Relaxed structures: amorphous SiO2/HfO2 with an oxide layer of 75% Ac and 25% Be

Each slab has the added oxide between SiO2 below and HfO2 above. Learned potentials melted, quenched and relaxed it. DFT then relaxed only its middle, for up to 12 steps.

A slab (Ac6Be2Hf24O107Si24), relaxed in r2SCAN:
163
Lattice="10.5 0 0 0 10.5 0 0 0 30" pbc="T T F"
O 8.34 2.939 5.464
O 9.342 5.638 5.704
O 2.795 9.296 5.895
O 0.24 7.899 6.028
O 4.373 0.968 6.053
O 0.444 3.66 6.063
Si 9.357 4.074 6.15
O 2.63 5.498 6.169
O 7.881 7.636 6.425
O 5.598 9.187 6.475
O 5.832 3.13 6.593
Si 9.432 7.019 6.571
Si 4.148 9.952 6.6
O 2.979 3.093 6.669
Si 1.805 4.212 6.794
O 5.072 6.774 6.762
Si 1.552 8.604 6.767
Si 4.413 2.364 6.901
Si 7.42 2.819 6.873
Si 6.339 7.835 7.039
Si 3.541 6.37 7.217
O 8.438 3.956 7.549
O 2.469 7.542 7.632
O 0.802 9.751 7.631
O 7.462 1.465 7.806
O 9.897 6.681 8.112
O 3.784 10.035 8.193
O 1.189 4.68 8.251
O 4.423 2.023 8.489
O 3.766 5.393 8.492
O 6.7 7.83 8.616
Si 0.62 0.262 8.87
O 9.77 1.144 8.857
O 1.883 1.278 8.871
Si 3.447 0.871 9.054
Si 0.252 5.694 9.112
Si 8.202 1.289 9.261
O 7.694 10.354 9.765
O 1.585 6.421 9.911
Si 3.26 5.97 9.983
O 9.652 5.093 10.121
O 4.519 7.113 10.123
Si 6.117 7.427 10.088
O 0.432 9.755 10.164
O 7.834 2.367 10.423
O 3.771 0.495 10.582
O 7.187 6.293 10.645
O 9.557 7.503 10.913
Si 8.748 6.079 11.069
O 6.286 8.719 11.059
Si 10.161 8.946 11.322
Si 7.333 9.909 11.273
O 3.292 5.241 11.384
Si 7.312 2.23 11.975
O 8.825 9.695 11.954
Si 3.26 0.406 12.1
O 6.667 0.672 12.077
O 1.718 0.869 12.342
O 6.186 3.344 12.36
O 8.87 5.461 12.55
O 0.617 8.796 12.62
O 3.192 9.448 12.869
O 4.142 1.343 13.086
O 8.498 2.283 13.053
Ac 2.311 6.626 13.175
Be 1.525 9.985 13.217
O 0.828 4.593 13.406
O 6.944 8.48 13.517
Si 5.647 4.154 13.691
O 6.287 5.672 13.688
Si 9.888 5.23 13.834
Ac 2.256 2.675 14.041
O 4.072 4.234 13.956
Si 6.471 7.163 14.306
O 10.246 6.709 14.379
Ac 5.268 10.207 14.476
O 4.934 7.612 14.749
Ac 9.272 8.908 14.652
O 1.086 10.344 14.692
O 9.15 4.272 14.943
Hf 8.082 2.339 15.047
O 6.359 3.346 14.987
O 7.516 0.452 15.125
O 2.621 6.83 15.541
O 7.507 7.156 15.545
O 3.205 1.287 16.026
Si 4.012 7.301 16.115
Hf 1.505 0.196 16.592
O 4.008 8.845 16.767
Ac 7.812 5.225 16.876
O 0.353 1.692 16.973
O 8.278 2.64 17.018
O 4.888 6.279 17.036
O 10.388 9.307 16.991
Ac 4.609 2.152 17.989
O 6.075 4.258 18.378
O 2.63 0.167 18.466
O 8.153 0.375 18.545
Hf 9.542 2.005 18.521
O 8.231 7.364 18.531
O 3.311 4.083 18.659
O 2.951 7.219 18.722
Hf 9.388 9.118 18.69
Hf 4.014 9.047 18.811
O 8.96 4.064 19.002
Hf 4.556 5.73 18.983
O 5.403 10.457 19.102
O 5.424 7.725 19.417
O 10.442 0.231 19.483
O 0.781 2.503 19.644
O 0.18 8.168 19.816
Be 9.677 5.1 19.898
O 0.669 5.387 20.04
O 5.947 2.267 20.111
Hf 7.033 0.534 20.2
Hf 1.723 0.578 20.229
Hf 2.084 3.862 20.22
Hf 7.131 3.862 20.166
Hf 7.187 7.264 20.235
Hf 1.732 7.182 20.279
O 5.986 5.546 20.483
O 8.418 2.088 20.646
O 8.025 9.142 20.636
O 2.873 9.167 20.631
O 3.074 2.083 20.72
O 3.208 5.624 20.759
O 8.526 5.677 20.765
O 1.921 0.378 22.37
O 7.172 0.377 22.36
O 1.921 3.876 22.369
O 7.173 3.876 22.359
O 1.922 7.375 22.37
O 7.174 7.375 22.359
O 4.447 0.372 22.564
O 9.699 0.371 22.561
O 4.447 3.872 22.564
O 9.7 3.873 22.559
O 4.447 7.371 22.562
O 9.701 7.373 22.557
Hf 8.586 2.122 22.844
Hf 8.586 5.622 22.844
Hf 8.587 9.121 22.844
Hf 3.334 2.122 22.856
Hf 3.334 5.621 22.856
Hf 3.335 9.121 22.855
Hf 5.923 0.37 23.946
Hf 5.923 3.871 23.946
Hf 5.923 7.37 23.945
Hf 0.669 0.371 23.952
Hf 0.669 3.871 23.952
Hf 0.669 7.371 23.951
O 1.964 2.125 24.328
O 7.216 2.124 24.316
O 1.963 5.622 24.327
O 7.216 5.624 24.314
O 1.964 9.124 24.326
O 7.215 9.123 24.314
O 4.777 2.121 24.377
O 10.023 2.122 24.372
O 4.776 5.621 24.377
O 10.022 5.623 24.373
O 4.776 9.12 24.377
O 10.022 9.12 24.374

A slab (Ac6Be2Hf24O107Si24), relaxed in r2SCAN:
163
Lattice="10.5 0 0 0 10.5 0 0 0 29" pbc="T T F"
O 6.88 1.986 5.107
O 9.453 3.037 5.096
O 0.9 5.006 5.2
O 8.8 5.603 5.321
O 7.811 8.13 5.342
O 8.746 0.333 5.48
O 3.539 5.602 5.498
O 6.226 5.941 5.6
Si 8.409 1.913 5.683
Si 9.922 4.499 5.716
O 1.839 7.519 5.711
O 4.389 0.881 5.759
O 4.967 3.49 5.805
Si 7.684 6.596 5.943
Si 5.539 1.998 6.029
Si 2.026 5.938 5.964
O 10.185 8.838 6.029
O 2.057 10.131 6.011
Si 4.941 5.082 6.116
Si 8.664 9.329 6.09
Si 1.22 8.806 6.453
Si 3.386 0.126 6.8
O 8.416 2.32 7.254
O 10.035 4.465 7.345
O 3.985 9.291 7.486
O 5.978 1.661 7.575
O 1.813 5.718 7.565
O 7.998 6.759 7.558
O 8.048 9.364 7.61
O 4.933 5.23 7.72
O 3.024 1.074 8.044
O 1.68 3.224 8.142
O 1.264 8.725 8.075
Si 0.859 4.606 8.259
O 5.887 7.891 8.269
Si 7.259 2.281 8.369
Si 7.469 8.053 8.41
Si 4.512 8.521 8.787
Si 2.82 2.354 8.98
O 6.72 3.705 9.008
Si 5.251 4.418 9.072
O 4.144 3.245 9.203
O 3.524 7.346 9.283
O 7.925 1.432 9.513
Si 0.542 8.935 9.587
O 0.315 4.944 9.713
O 9.994 10.201 9.822
O 10.229 7.587 10.029
O 7.656 8.204 9.981
O 5.18 9.404 10.049
O 5.113 5.504 10.307
O 2.466 1.752 10.455
Si 8.802 0.595 10.577
Si 3.763 6.4 10.588
O 1.724 9.067 10.706
O 2.692 5.179 10.83
Si 6.587 9.088 10.884
Si 1.11 4.943 11.092
O 7.561 10.321 11.3
Si 9.867 7.067 11.548
O 9.431 1.677 11.601
O 3.57 7.464 11.807
O 0.773 3.596 11.877
O 8.589 6.105 11.865
Si 2.809 1.29 12.018
Be 0.349 2.074 11.952
O 0.689 6.191 12.021
Si 2.631 8.821 12.035
O 6.286 8.238 12.188
O 3.477 10.262 12.157
O 9.626 8.213 12.627
O 1.342 1.23 12.728
O 3.689 2.308 12.881
Ac 8.362 4.031 13.286
Hf 7.678 7.478 13.381
O 2.021 8.682 13.515
O 6.792 5.727 13.831
Ac 2.259 3.971 13.989
O 8.254 9.453 14.136
O 10.395 4.109 14.489
O 6.171 8.321 14.996
Ac 10.452 8.755 15.011
Ac 3.896 10.025 14.965
O 6.211 0.522 15.144
O 9.043 6.73 15.106
Si 7.094 9.678 15.227
O 3.779 5.786 15.652
O 8.025 4.089 15.836
Be 2.62 6.84 15.898
O 2.457 3.017 16.151
Hf 9.819 5.095 16.207
O 1.399 5.83 16.159
Ac 6.265 5.96 16.197
O 2.682 8.297 16.286
O 2.184 0.333 16.428
O 7.898 9.556 16.635
Hf 2.88 4.706 17.201
Ac 6.869 2.23 17.371
O 0.143 3.578 17.531
O 4.998 4.036 17.524
O 0.316 8.06 17.551
Hf 1.511 1.943 17.693
O 5.364 0.117 17.836
O 0.114 0.37 17.782
Hf 1.799 9.387 17.921
O 5.923 7.583 18.005
O 9.188 5.847 18.062
Hf 6.964 9.324 18.393
O 2.693 3.363 18.784
O 3.386 5.891 18.774
O 7.859 0.638 18.917
O 2.519 0.712 18.953
O 7.966 3.511 18.984
O 3.329 8.825 19.115
Hf 10.007 7.329 19.233
Hf 9.754 3.966 19.375
O 8.564 8.715 19.408
Hf 4.325 0.233 19.526
Hf 9.67 0.211 19.533
Hf 4.495 3.948 19.532
Hf 4.615 7.296 19.495
O 0.13 2.088 19.849
O 5.289 2.108 19.841
O 0.577 9.138 19.916
O 0.354 5.634 20.031
O 5.628 5.565 20.054
O 5.685 9.161 20.067
O 4.449 0.355 21.645
O 9.698 0.352 21.642
O 9.697 3.848 21.637
O 4.448 3.852 21.646
O 4.448 7.352 21.645
O 9.696 7.351 21.637
O 1.729 0.351 21.836
O 6.979 0.357 21.84
O 1.728 3.854 21.833
O 6.977 3.855 21.839
O 1.728 7.352 21.837
O 6.977 7.356 21.845
Hf 0.614 2.102 22.118
Hf 5.863 2.105 22.128
Hf 0.615 5.601 22.119
Hf 5.865 5.604 22.13
Hf 0.615 9.102 22.121
Hf 5.866 9.106 22.128
Hf 3.201 0.352 23.228
Hf 8.453 0.354 23.228
Hf 3.199 3.852 23.228
Hf 8.453 3.852 23.226
Hf 3.202 7.351 23.229
Hf 8.455 7.352 23.229
O 2.056 2.104 23.644
O 4.499 2.102 23.605
O 9.751 2.103 23.598
O 2.056 5.602 23.65
O 4.5 5.603 23.604
O 9.751 5.6 23.594
O 4.499 9.102 23.601
O 9.751 9.097 23.597
O 7.308 2.106 23.653
O 7.31 5.603 23.655
O 2.057 9.103 23.651
O 7.309 9.108 23.655

A slab (Ac6Be2Hf24O107Si24), relaxed in r2SCAN:
163
Lattice="10.5 0 0 0 10.5 0 0 0 30" pbc="T T F"
O 8.882 0.385 5.397
O 0.942 1.291 5.49
O 3.593 0.827 5.624
O 0.524 9.231 5.62
O 6.196 0.616 5.709
O 0.556 6.672 5.851
Si 10.387 0.167 5.977
O 2.601 3.229 6.132
Si 7.65 1.052 6.243
Si 2.325 1.642 6.233
O 7.774 2.646 6.19
O 9.667 4.363 6.348
O 2.803 8.039 6.356
O 5.389 7.23 6.539
Si 1.197 8.036 6.472
Si 4.857 0.524 6.608
O 7.023 5.058 6.613
O 4.294 5.002 6.944
Si 0.125 5.529 6.918
Si 8.195 3.984 6.969
Si 5.708 5.776 7.201
Si 4.173 8.086 7.216
Si 2.924 4.26 7.347
O 4.696 9.592 7.309
O 10.269 0.291 7.587
O 1.544 5.079 7.578
O 7.701 0.554 7.795
O 2.305 1.253 7.836
O 4.858 1.587 7.865
O 9.619 6.216 8.011
O 0.794 8.129 8.069
O 8.791 8.791 8.491
Si 8.999 10.402 8.497
O 8.339 3.732 8.566
Si 3.509 1.893 8.743
O 3.883 7.493 8.71
Si 9.894 7.629 8.748
O 3.242 3.494 8.752
O 5.988 5.991 8.788
Si 5.299 7.273 9.61
O 6.048 8.678 9.78
O 9.334 0.289 10.005
Si 7.882 3.727 10.139
O 3.496 1.342 10.222
O 10.009 7.244 10.303
O 6.363 3.702 10.646
O 8.851 4.889 10.826
Be 5.919 9.758 10.838
O 8.504 2.456 10.991
O 1.056 5.248 11.144
Si 10.09 5.889 11.163
O 5.233 6.733 11.162
Si 8.523 0.858 11.271
O 7.129 0.096 11.506
Si 3.349 0.601 11.643
O 3.561 4.284 11.695
O 4.542 9.976 11.653
O 1.77 0.068 11.77
Si 2.189 4.856 12.295
Hf 5.251 3.522 12.442
Si 6.194 6.684 12.449
O 10.068 8.88 12.361
O 9.651 0.848 12.513
O 7.498 7.687 12.463
Si 0.411 10.265 12.632
O 9.711 6.307 12.723
O 3.806 1.657 12.826
O 6.567 5.17 12.852
O 2.62 6.3 13.028
Si 9.054 7.788 13.061
O 1.47 3.855 13.315
O 6.599 2.318 13.379
Ac 8.697 3.692 13.518
O 5.22 7.136 13.733
Ac 5.549 0.151 13.984
Si 3.559 7.147 14.012
O 3.107 8.695 14.071
O 0.906 10.255 14.174
O 4.675 4.114 14.428
O 9.031 8.011 14.631
Be 1.741 9.042 14.671
Ac 2.558 2.981 15.3
O 7.679 5.066 15.353
O 8.668 2.206 15.538
O 10.477 4.131 15.53
Hf 5.773 5.457 15.51
O 3.583 6.497 15.522
O 4.319 1.22 15.902
O 1.201 8.254 15.875
O 7.021 10.129 15.859
Ac 9.566 10.167 16.018
Si 9.881 2.906 16.412
Ac 9.787 6.338 16.397
O 0.52 1.797 16.576
O 4.386 9.043 16.777
O 6.015 6.977 16.871
Hf 2.797 7.69 17.037
Ac 6.789 2.22 17.255
O 5.575 4.51 17.327
Hf 6.37 8.987 17.372
O 8.482 8.348 17.46
O 1.555 6.144 17.627
Hf 3.777 0.395 17.689
O 9.132 3.617 17.714
O 8.579 0.79 17.908
O 2.88 2.275 17.873
O 2.25 9.499 18.08
O 5.657 0.265 18.284
Hf 5.629 6.045 18.736
O 3.749 6.831 18.79
O 9.656 6.232 19.031
O 6.557 7.799 19.168
Hf 8.638 7.95 19.435
O 10.127 9.341 19.504
Hf 9.106 4.339 19.627
Hf 1.945 5.873 19.574
Hf 9.113 0.709 19.749
Hf 2.127 2.553 19.67
O 0.7 4.112 19.796
O 3.352 4.287 19.834
O 3.235 0.667 19.86
O 7.256 5.363 19.884
Hf 1.566 9.658 19.945
O 0.615 1.154 19.952
O 7.942 2.52 19.973
O 7.721 9.738 20.136
O 1.641 7.699 20.215
O 5.21 2.48 21.137
O 5.167 6.045 21.059
O 5.122 9.45 21.225
O 8.553 7.601 21.575
Hf 4.236 0.734 21.732
O 8.588 0.817 21.749
O 2.745 2.503 21.724
Hf 4.208 4.234 21.74
O 8.692 4.336 21.656
O 2.786 5.958 21.769
Hf 4.192 7.731 21.809
O 2.697 9.497 21.751
Hf 7.107 2.483 22.014
Hf 7.106 5.987 22.014
Hf 7.106 9.484 22.017
O 6.216 0.734 22.639
O 6.218 4.234 22.632
O 6.216 7.734 22.64
O 0.192 2.474 22.67
O 0.191 5.98 22.673
O 0.19 9.478 22.682
Hf 9.628 0.732 23.386
Hf 9.63 4.233 23.374
Hf 9.628 7.732 23.382
O 3.269 0.73 23.56
Hf 1.942 2.479 23.607
O 3.271 4.234 23.558
Hf 1.943 5.981 23.609
O 3.273 7.732 23.57
Hf 1.943 9.478 23.612
O 8.414 2.482 23.733
O 8.412 5.976 23.729
O 8.412 9.478 23.739
O 0.903 4.227 24.446
O 0.903 0.733 24.456
O 0.902 7.727 24.454

A slab (Ac6Be2Hf24O107Si24), relaxed in r2SCAN:
163
Lattice="10.5 0 0 0 10.5 0 0 0 29" pbc="T T F"
O 8.595 2.858 5.056
O 0.786 3.398 5.232
O 10.207 0.818 5.32
O 5.875 2.416 5.377
O 2.65 5.409 5.394
O 3.262 2.797 5.531
O 3.583 8.041 5.604
O 1.741 9.798 5.596
Si 10.053 2.413 5.658
O 4.184 0.282 5.816
Si 2.167 3.931 5.935
Si 7.246 3.088 5.957
O 9.866 8.601 6.014
Si 4.482 1.883 6.061
Si 0.245 10.005 6.13
O 7.181 4.684 6.239
O 5.073 6.066 6.168
Si 3.532 6.531 6.208
O 7.477 7.368 6.206
Si 3.209 9.513 6.192
Si 6.567 6.095 6.743
Si 8.673 8.107 7.038
O 10.048 2.59 7.268
O 7.49 2.323 7.366
O 2.063 4.099 7.57
O 4.572 2.184 7.65
O 2.935 6.519 7.729
O 0.291 10.341 7.72
O 3.147 9.309 7.794
O 8.343 9.506 7.833
Si 8.811 2.454 8.288
O 8.938 7.068 8.307
O 6.499 6.269 8.364
Si 2.335 5.307 8.64
Si 9.527 10.202 8.73
O 8.899 1.123 9.228
Si 4.373 1.806 9.221
O 8.859 3.721 9.266
Si 7.659 6.878 9.312
Si 3.566 9.416 9.337
O 4.535 0.208 9.422
O 2.827 2.119 9.613
O 0.99 5.367 9.588
O 3.514 4.963 9.672
O 4.433 8.199 9.949
O 7.066 8.168 10.071
O 9.954 9.435 10.078
O 5.477 2.465 10.239
O 2.175 9.409 10.164
O 8.081 5.932 10.507
Si 8.613 4.445 10.688
O 0.767 0.963 10.93
Si 0.824 9.826 10.941
Si 5.691 8.275 10.982
Si 2.122 1.876 11.053
Si 1.061 4.814 11.139
Be 3.646 5.126 11.151
O 7.442 3.634 11.43
O 9.98 4.633 11.538
O 1.623 3.333 11.571
Si 5.827 3.267 11.646
O 5.885 9.608 11.797
O 2.24 5.704 11.87
O 3.137 1.197 12.046
O 4.691 4.341 11.979
O 5.48 7 11.993
Ac 7.753 0.43 12.056
O 0.656 9.146 12.351
O 6.098 2.312 12.928
Be 3.386 0.758 13.457
Si 5.591 6.625 13.586
Ac 1.735 7.526 13.669
O 3.726 9.766 13.899
O 8.774 1.195 14.025
O 0.583 5.348 14.02
O 6.35 0.148 14.131
O 6.851 5.774 14.067
O 4.124 6.141 14.188
Ac 2.525 4.031 14.41
O 5.726 8.062 14.447
O 3.145 1.736 14.605
Si 5.214 9.617 14.561
Hf 6.809 2.061 14.893
Ac 9.065 5.482 15.157
O 10.168 7.788 15.196
O 8.393 3.207 15.522
Hf 9.532 1.515 15.881
O 5.671 3.039 16.14
O 0.771 2.707 16.177
O 2.003 8.512 16.174
O 4.995 9.85 16.169
O 0.136 10.287 16.151
Si 0.366 8.699 16.312
O 7.531 0.801 16.447
O 2.151 5.738 16.471
Ac 2.697 0.487 16.551
Ac 4.389 6.982 16.595
O 10.469 8.11 17.814
O 10.092 5.052 17.867
Hf 6.359 10.436 17.897
O 4.762 1.323 18.005
O 9.73 1.736 17.963
O 4.776 4.931 17.957
Hf 5.924 3.213 18.125
Hf 1.235 6.355 18.101
Hf 0.665 3.188 18.206
O 5.51 8.548 18.229
O 2.195 2.026 18.63
O 7.504 4.241 18.674
O 3 7.072 18.785
O 8.078 9.844 18.864
O 7.031 1.637 19.045
O 1.919 4.69 19.106
O 2.893 9.97 19.101
O 8.028 6.931 19.467
Hf 8.905 5.188 19.611
Hf 9.317 8.414 19.596
Hf 3.686 1.221 19.703
Hf 8.886 1.226 19.657
Hf 3.815 5.126 19.668
Hf 4.2 8.53 19.691
O 4.73 3.231 20.002
O 10.043 3.183 20.047
O 0.041 6.703 20.088
O 10.211 10.224 20.213
O 5.191 10.293 20.206
O 4.989 6.665 20.259
O 3.843 1.464 21.799
O 9.094 1.47 21.793
O 3.839 4.968 21.796
O 9.088 4.97 21.794
O 3.842 8.468 21.799
O 9.091 8.461 21.796
O 1.119 1.463 21.995
O 6.371 1.464 21.985
O 1.117 4.964 21.999
O 6.366 4.964 21.987
O 1.119 8.458 21.997
O 6.368 8.465 21.987
Hf 0.004 3.213 22.28
Hf 5.253 3.213 22.277
Hf 0.002 6.711 22.286
Hf 5.252 6.714 22.276
Hf 0.006 10.211 22.28
Hf 5.252 10.215 22.281
Hf 2.59 1.462 23.384
Hf 7.84 1.464 23.376
Hf 2.591 4.962 23.385
Hf 7.837 4.963 23.378
Hf 2.59 8.46 23.386
Hf 7.838 8.463 23.378
O 9.131 3.216 23.749
O 9.132 10.217 23.747
O 1.442 3.212 23.811
O 3.883 3.213 23.75
O 6.69 3.214 23.804
O 1.443 6.711 23.817
O 3.886 6.714 23.753
O 6.691 6.714 23.802
O 9.132 6.713 23.758
O 1.441 10.21 23.809
O 3.884 10.216 23.756
O 6.691 10.214 23.804

A slab (Ac6Be2Hf24O107Si24), relaxed in r2SCAN:
163
Lattice="10.5 0 0 0 10.5 0 0 0 29" pbc="T T F"
O 2.804 2.815 5.132
O 8.186 3.61 5.113
O 4.209 0.537 5.343
O 5.684 2.677 5.279
O 9.304 6.249 5.37
O 7.726 0.898 5.497
O 0.268 4.088 5.453
O 0.856 7.983 5.554
Si 4.201 2.12 5.705
Si 7.235 2.443 5.788
Si 9.264 4.665 5.786
O 8.827 8.846 5.796
O 6.186 9.282 5.776
O 3.549 8.567 5.863
Si 1.425 3.113 6.024
Si 9.853 7.605 6.106
Si 4.667 9.713 6.164
Si 7.643 9.903 6.189
O 0.707 1.694 6.417
Si 2.077 8.446 6.538
O 1.689 9.894 7.143
O 4.124 2.274 7.311
O 8.797 4.752 7.341
O 7.365 2.613 7.41
O 1.978 3.761 7.409
Si 0.971 0.713 7.7
O 10.065 7.369 7.732
O 2.145 7.383 7.771
O 4.688 10.034 7.752
O 7.71 10.076 7.799
Si 2.926 2.761 8.278
Si 7.881 3.848 8.328
O 10.11 0.345 8.463
Si 6.118 9.797 8.615
O 1.993 1.491 8.708
Si 0.854 7.152 8.735
O 6.669 4.638 9.076
O 5.946 8.27 9.059
O 0.247 5.752 9.327
O 8.997 3.547 9.499
O 3.558 3.349 9.64
O 7.953 6.785 9.829
O 5.803 0.198 9.993
Si 10.286 4.411 10.048
O 1.092 3.52 10.093
O 1.552 7.694 10.093
Be 4.976 7.772 10.079
O 9.62 8.866 10.081
Si 10.27 10.385 10.051
Si 6.784 5.738 10.273
O 1.355 10.155 10.464
O 5.318 6.36 10.714
O 3.932 8.924 10.742
Si 2.516 3.862 10.803
Si 8.572 7.914 10.808
Si 2.179 8.852 11.007
O 9.617 0.842 11.11
O 2.933 5.338 11.197
Si 4.85 10.307 11.271
O 7.384 8.744 11.466
O 9.918 4.621 11.636
O 7.414 5.118 11.638
O 3.683 0.807 11.732
Be 4.322 5.482 11.783
O 2.365 2.958 12.13
O 9.262 7.118 12.083
Si 8.812 5.574 12.375
O 1.984 8.646 12.556
O 5.702 10.078 12.621
Ac 8.631 2.297 12.684
Si 2.924 1.672 12.887
O 4.822 4.68 12.961
Si 7.134 9.335 12.974
O 6.423 2.555 13.209
O 8.37 10.284 13.439
O 1.761 0.994 13.767
Si 5.192 3.367 13.776
O 8.692 5.103 13.866
Ac 0.321 9.559 13.913
O 3.931 2.292 14.023
O 6.921 8.204 14.079
O 9.505 2.386 14.978
O 5.422 3.678 15.427
O 3.264 6.042 15.357
O 7.015 0.76 15.942
O 0.787 8.098 15.935
O 0.531 4.991 15.955
Ac 1.587 2.408 16.067
O 0.145 0.237 16.239
Ac 8.712 4.971 16.164
Ac 6.918 8.779 16.326
Hf 1.716 6.385 16.517
Hf 8.857 1.469 16.566
Hf 4.491 5.159 16.566
Hf 5.718 1.973 16.871
O 5.874 6.57 16.946
O 3.89 1.185 17.224
O 7.521 3.025 17.166
O 2.79 4.191 17.302
O 8.835 7.286 17.465
O 10 2.963 17.576
Hf 0.199 9.068 17.647
O 4.915 9.136 17.763
O 8.845 10.145 17.781
O 3.458 6.601 17.974
O 5.055 3.587 18.08
O 0.934 7.18 18.42
O 1.844 9.827 18.39
O 6.596 1.052 18.715
Hf 5.289 7.369 18.844
Hf 3.67 10.379 18.804
O 1.672 2.214 18.918
Hf 3.263 3.405 19.24
O 6.774 5.979 19.302
O 6.974 8.547 19.311
Hf 0.079 3.226 19.427
Hf 8.514 6.96 19.407
Ac 6.949 3.566 19.567
Hf 7.944 10.342 19.556
O 1.544 4.725 19.68
Hf 2.36 6.537 19.677
O 9.303 5.014 19.883
O 4.132 1.638 19.987
O 9.258 1.683 20.013
O 3.925 8.411 20.011
O 9.474 8.722 19.974
O 4.093 5.232 20.052
O 2.829 3.357 21.663
O 8.08 3.365 21.666
O 2.835 6.862 21.662
O 8.083 6.861 21.667
O 2.833 10.368 21.666
O 8.084 10.361 21.666
O 0.108 3.362 21.862
O 5.358 3.36 21.86
O 0.111 6.86 21.856
O 5.361 6.863 21.863
O 0.11 10.361 21.864
O 5.362 10.362 21.857
Hf 4.244 1.61 22.15
Hf 4.247 5.111 22.146
Hf 4.248 8.613 22.148
Hf 9.496 1.611 22.15
Hf 9.494 5.111 22.15
Hf 9.496 8.61 22.15
Hf 1.581 3.36 23.249
Hf 6.829 3.36 23.25
Hf 1.582 6.859 23.245
Hf 6.831 10.361 23.25
Hf 6.833 6.861 23.253
Hf 1.582 10.361 23.251
O 2.875 1.613 23.625
O 8.123 1.613 23.621
O 2.877 5.11 23.616
O 8.126 5.113 23.625
O 2.876 8.613 23.617
O 8.127 8.611 23.623
O 0.433 1.612 23.677
O 5.682 1.61 23.676
O 0.435 5.114 23.675
O 5.684 5.111 23.674
O 0.435 8.608 23.676
O 5.685 8.615 23.678

A slab (Ac6Be2Hf24O107Si24), relaxed in r2SCAN:
163
Lattice="10.5 0 0 0 10.5 0 0 0 29" pbc="T T F"
O 7.322 1.73 5.039
O 6.641 9.567 5.119
O 9.236 10.458 5.148
O 7.495 7.1 5.305
O 0.609 8.67 5.264
O 7.77 4.581 5.357
O 1.306 0.767 5.508
Si 7.697 0.242 5.591
O 10.034 6.24 5.571
O 4.83 7.526 5.707
O 2.22 6.694 5.765
Si 0.179 10.134 5.802
Si 7.357 3.101 5.946
Si 8.454 5.959 5.947
Si 6.352 8.117 5.851
O 3.028 2.708 5.978
O 4.219 4.967 6.067
Si 0.727 7.261 6.065
Si 3.73 6.478 6.331
O 5.844 3.1 6.563
Si 1.938 1.7 6.68
Si 4.263 3.494 6.734
O 8.655 2.882 6.874
O 7.672 0.173 7.226
O 6.643 8.289 7.434
O 0.143 10.117 7.433
O 0.671 2.4 7.481
O 8.443 6.073 7.58
O 0.541 7.594 7.665
O 2.887 0.908 7.766
O 3.634 6.554 7.929
Si 9.725 2.888 8.062
Si 7.491 9.409 8.235
O 3.903 3.24 8.326
Si 0.024 8.908 8.513
O 10.012 4.357 8.696
O 8.919 8.818 8.732
Si 3.674 1.738 8.904
O 5.141 1.097 8.957
Si 8.779 5.343 8.992
O 9.136 2.056 9.327
Si 3.8 6.683 9.507
O 7.686 4.282 9.638
O 6.798 9.84 9.65
O 0.877 9.104 9.843
O 9.289 6.397 10.091
O 2.34 6.944 10.104
Si 6.018 0.625 10.22
O 2.938 1.698 10.347
O 5.093 6.622 10.295
Si 8.152 2.863 10.355
O 6.96 1.844 10.706
Si 1.663 8.184 10.944
O 4.93 0.415 11.425
Si 9.547 6.808 11.619
Si 3.707 1.496 11.777
O 8.904 3.165 11.758
O 2.691 8.926 11.849
O 0.483 7.533 11.883
O 8.427 7.882 12.009
O 4.354 2.965 12.106
O 9.67 5.562 12.641
O 7.247 4.783 12.931
Si 8.787 4.234 13.003
O 6.799 9.81 13.028
O 3.014 0.938 13.102
Si 7.436 8.371 13.188
O 6.193 7.25 13.283
Ac 4.288 9.25 13.563
Si 4.472 3.382 13.666
O 4.851 5.015 13.795
Si 6.336 5.719 13.873
O 9.174 3.503 14.349
O 10.46 10.463 14.295
Ac 8.328 1.097 14.445
O 5.557 2.491 14.425
O 2.992 3.49 14.351
O 3.06 7.291 14.455
O 8.257 8.292 14.582
Ac 0.523 8.213 14.698
Hf 2.892 5.451 15.025
Ac 1.639 1.349 15.322
O 6.912 5.842 15.371
O 1.033 5.632 15.465
Be 5.39 1.693 15.725
O 2.411 9.6 15.7
O 5.749 8.782 15.96
O 6.571 0.812 16.094
Hf 7.335 7.596 16.336
O 9.656 1.593 16.456
O 4.05 1.654 16.523
O 3.923 5.536 16.675
O 9.353 7.469 16.678
Be 6.338 10.025 16.904
Ac 10 4.988 17.219
Ac 3.75 8.204 17.263
O 7.634 9.224 17.733
O 0.885 2.932 18.028
O 6.227 6.62 17.985
O 0.908 7.002 18.141
O 5.982 3.152 18.174
O 5.351 10.246 18.21
Hf 4.516 1.639 18.437
Hf 9.772 1.598 18.363
Hf 4.872 4.984 18.351
O 0.146 10.113 18.378
Hf 9.653 8.235 18.581
O 8.813 3.418 18.823
O 3.6 3.509 19.034
O 8.834 6.355 19.017
O 3.654 6.221 19.265
O 2.82 1.113 19.358
O 2.799 8.714 19.403
O 8.112 1.087 19.453
Hf 6.835 9.993 19.686
Hf 7.167 2.962 19.78
Hf 1.804 3.079 19.774
Hf 1.876 6.794 19.844
Hf 7.109 6.828 19.861
Hf 1.549 10.134 19.863
O 8.284 8.582 20.071
O 0.982 4.906 20.184
O 6.157 4.91 20.176
O 5.731 1.411 20.264
O 0.456 1.5 20.303
O 5.757 8.35 20.318
O 0.446 8.349 20.356
O 6.979 3.154 21.948
O 6.98 6.65 21.946
O 6.981 10.151 21.948
O 1.73 3.149 21.955
O 1.732 6.655 21.953
O 1.732 10.151 21.958
O 4.45 3.152 22.139
O 9.704 3.153 22.147
O 4.454 6.652 22.147
O 9.703 6.655 22.142
O 4.453 10.155 22.14
O 9.706 10.152 22.148
Hf 0.321 1.403 22.439
Hf 5.569 1.404 22.427
Hf 0.317 4.905 22.433
Hf 5.567 4.901 22.429
Hf 0.322 8.402 22.438
Hf 5.57 8.404 22.427
Hf 2.983 3.15 23.537
Hf 8.231 3.152 23.534
Hf 2.983 6.652 23.538
Hf 8.23 6.652 23.532
Hf 2.988 10.151 23.539
Hf 8.233 10.151 23.534
O 1.689 1.403 23.915
O 6.937 1.405 23.901
O 1.686 4.906 23.906
O 6.933 4.903 23.904
O 1.691 8.401 23.913
O 6.938 8.403 23.902
O 4.133 1.402 23.956
O 9.378 1.402 23.96
O 4.128 4.898 23.958
O 9.376 4.905 23.957
O 4.134 8.405 23.957
O 9.38 8.4 23.961
